Relaxed structures: I4/mmm La2O2Te(102) on P63/mmc Li3P(10-10)

1 cell of La2O2Te(102) on 2 of Li3P(10-10), with [010] along [1-210]; the film is strained by +2.6% and −2.4% in the plane and +0.4% along its normal. The learned potential PET-MAD placed the film on the substrate, for up to three pairs of terminations. DFT then relaxed up to 6 Å on each side of the interface, with the rest of the substrate held and the rest of the film rigid, and the same atoms of each slab alone.

The interface (22 La, 84 Li, 22 O, 28 P and 11 Te atoms), relaxed in r2SCAN+rVV10:
167
Lattice="4.221 0 0 0 15.0677 0 0 0 60.48" pbc="T T F"
Li 2.117 5.649 7.93
Li 2.117 13.183 7.93
P 0.005 5.648 9.142
P 0.005 13.182 9.142
Li 0.002 0.558 9.198
Li 4.218 3.203 9.199
Li 0.002 8.092 9.198
Li 4.218 10.737 9.199
P 2.112 1.881 10.201
P 2.112 9.415 10.201
Li 2.108 4.408 10.333
Li 2.113 6.889 10.338
Li 2.108 11.942 10.333
Li 2.113 14.423 10.338
Li 0.001 1.877 11.509
Li 0.001 9.411 11.509
Li 0.002 5.645 11.557
Li 0.002 13.179 11.557
Li 2.108 0.635 12.742
Li 2.11 3.132 12.741
Li 2.108 8.169 12.742
Li 2.11 10.666 12.741
P 2.112 5.651 12.763
P 2.112 13.185 12.763
P 0 1.884 13.955
Li 0 4.399 13.955
Li 0 6.902 13.955
P 0 9.417 13.955
Li 0 11.933 13.955
Li 0 14.435 13.955
Li 2.111 1.884 15.173
Li 2.111 5.65 15.173
Li 2.111 9.417 15.173
Li 2.111 13.184 15.173
Li 0 0.632 16.392
Li 0 3.135 16.392
P 0 5.65 16.392
Li 0 8.166 16.392
Li 0 10.668 16.392
P 0 13.184 16.392
P 2.111 1.884 17.61
Li 2.111 4.399 17.61
Li 2.111 6.902 17.61
P 2.111 9.417 17.61
Li 2.111 11.933 17.61
Li 2.111 14.435 17.61
Li 0 1.884 18.829
Li 0 5.65 18.829
Li 0 9.417 18.829
Li 0 13.184 18.829
Li 2.111 0.632 20.047
Li 2.111 3.135 20.047
P 2.111 5.65 20.047
Li 2.111 8.166 20.047
Li 2.111 10.668 20.047
P 2.111 13.184 20.047
P 0 1.884 21.266
Li 0 4.399 21.266
Li 0 6.902 21.266
P 0 9.417 21.266
Li 0 11.933 21.266
Li 0 14.435 21.266
Li 2.111 1.884 22.484
Li 2.111 5.65 22.484
Li 2.111 9.417 22.484
Li 2.111 13.184 22.484
Li 0 0.632 23.703
Li 0 3.135 23.703
P 0 5.65 23.703
Li 0 8.166 23.703
Li 0 10.668 23.703
P 0 13.184 23.703
P 2.111 1.884 24.921
Li 2.111 4.399 24.921
Li 2.111 6.902 24.921
P 2.111 9.417 24.921
Li 2.111 11.933 24.921
Li 2.111 14.435 24.921
Li 0 1.884 26.14
Li 0 5.65 26.14
Li 0 9.417 26.14
Li 0 13.184 26.14
Li 2.111 0.632 27.358
Li 2.111 3.135 27.358
P 2.111 5.65 27.358
Li 2.111 8.166 27.358
Li 2.111 10.668 27.358
P 2.111 13.184 27.358
P 0 1.91 28.544
Li 0 4.432 28.474
Li 0 11.935 28.517
P 0.001 9.469 28.555
Li 0 14.442 28.554
Li 0 6.928 28.707
Li 2.112 9.584 29.743
Li 2.111 1.954 29.763
Li 2.111 5.121 29.816
Li 2.111 13.104 29.852
Li 0.001 0.724 30.824
P 0 5.776 31.029
Li 0.001 10.748 31.027
Li 2.111 7.084 31.13
Li 0 3.249 31.23
Li 0.001 8.349 31.212
P 0.001 13.26 31.204
Li 2.111 14.553 32.016
P 2.112 9.471 32.135
P 2.112 1.911 32.156
Li 2.112 11.917 32.333
Li 2.109 4.375 32.657
Li 0.002 1.334 33.221
Li 0.002 9.796 33.767
La 2.114 7.351 34.313
O 0.003 8.266 34.826
Te 0.004 4.642 34.92
O 0.002 0.887 34.968
La 2.113 1.883 35.453
La 0.003 13.892 36.065
Te 2.114 11.216 36.422
O 2.114 7.434 36.625
O 2.113 14.884 36.592
La 0.004 8.439 37.15
La 2.115 5.351 37.737
O 0.003 6.352 38.344
Te 0.003 2.55 38.356
O 0.003 13.888 38.374
La 2.114 14.881 38.985
La 0.003 11.795 39.474
O 2.114 5.284 40.094
Te 2.114 9.04 40.085
O 2.113 12.797 40.084
La 0.003 6.262 40.703
La 2.114 3.221 41.217
Te 0.004 0.438 41.832
O 0.003 4.194 41.831
O 0.004 11.749 41.841
La 2.114 12.727 42.45
La 0.003 9.686 42.964
O 2.114 3.146 43.588
Te 2.114 6.903 43.58
O 2.113 10.659 43.578
La 0.003 4.125 44.197
La 2.114 1.083 44.711
O 0.003 2.057 45.325
O 0.004 9.611 45.336
Te 0.004 13.368 45.327
La 2.114 10.59 45.944
La 0.003 7.548 46.459
O 2.114 1.008 47.083
Te 2.114 4.765 47.074
O 2.113 8.522 47.072
La 0.001 2.028 47.684
La 2.112 14.019 48.142
O 0.005 7.484 48.822
Te 0.005 11.26 48.835
O 0.004 14.991 48.768
La 2.113 8.524 49.4
La 0.005 5.391 50.008
O 2.116 6.43 50.532
O 2.113 14.037 50.536
Te 2.109 2.658 50.589
La 0.001 15.051 51.065
La 2.106 12.049 51.699
O 0.004 13.003 52.183
O 0.007 5.691 52.348
Te 0.003 9.214 52.323
La 2.116 6.583 52.736

The strained slab of I4/mmm La2O2Te(102) alone (22 La, 22 O and 11 Te atoms), relaxed in r2SCAN+rVV10:
55
Lattice="4.221 0 0 0 15.0677 0 0 0 32" pbc="T T F"
La 2.117 7.223 6.795
O 0.007 8.111 7.164
Te 0.007 4.609 7.251
O 0.007 0.846 7.356
La 2.117 1.819 7.849
La 0.007 13.887 8.504
O 2.117 7.416 9.002
Te 2.117 11.22 8.994
O 2.117 14.896 9.023
La 0.007 8.46 9.506
La 2.118 5.337 10.166
Te 0.007 2.568 10.732
O 0.007 6.367 10.741
O 0.007 13.918 10.808
La 2.117 14.883 11.425
La 0.007 11.795 11.886
O 2.118 5.297 12.513
Te 2.118 9.054 12.504
O 2.117 12.81 12.502
La 0.007 6.276 13.122
La 2.117 3.234 13.636
O 0.007 4.208 14.249
Te 0.008 0.451 14.251
O 0.008 11.762 14.26
La 2.118 12.741 14.869
La 0.007 9.699 15.383
O 2.118 3.16 16.007
Te 2.118 6.916 15.998
O 2.117 10.673 15.997
La 0.007 4.138 16.616
La 2.117 1.097 17.13
O 0.007 2.07 17.744
Te 0.008 13.381 17.745
O 0.008 9.625 17.754
La 2.118 10.603 18.363
La 0.007 7.562 18.877
O 2.118 1.022 19.501
Te 2.118 4.779 19.493
O 2.117 8.535 19.491
La 0.005 2.042 20.103
La 2.116 14.033 20.56
O 0.009 7.498 21.241
O 0.007 15.004 21.187
Te 0.009 11.274 21.254
La 2.117 8.537 21.819
La 0.009 5.404 22.427
Te 2.113 2.672 23.008
O 2.12 6.444 22.95
O 2.117 14.05 22.955
La 0.005 15.065 23.484
La 2.11 12.062 24.117
O 0.008 13.017 24.602
Te 0.006 9.228 24.742
O 0.011 5.705 24.767
La 2.12 6.597 25.154
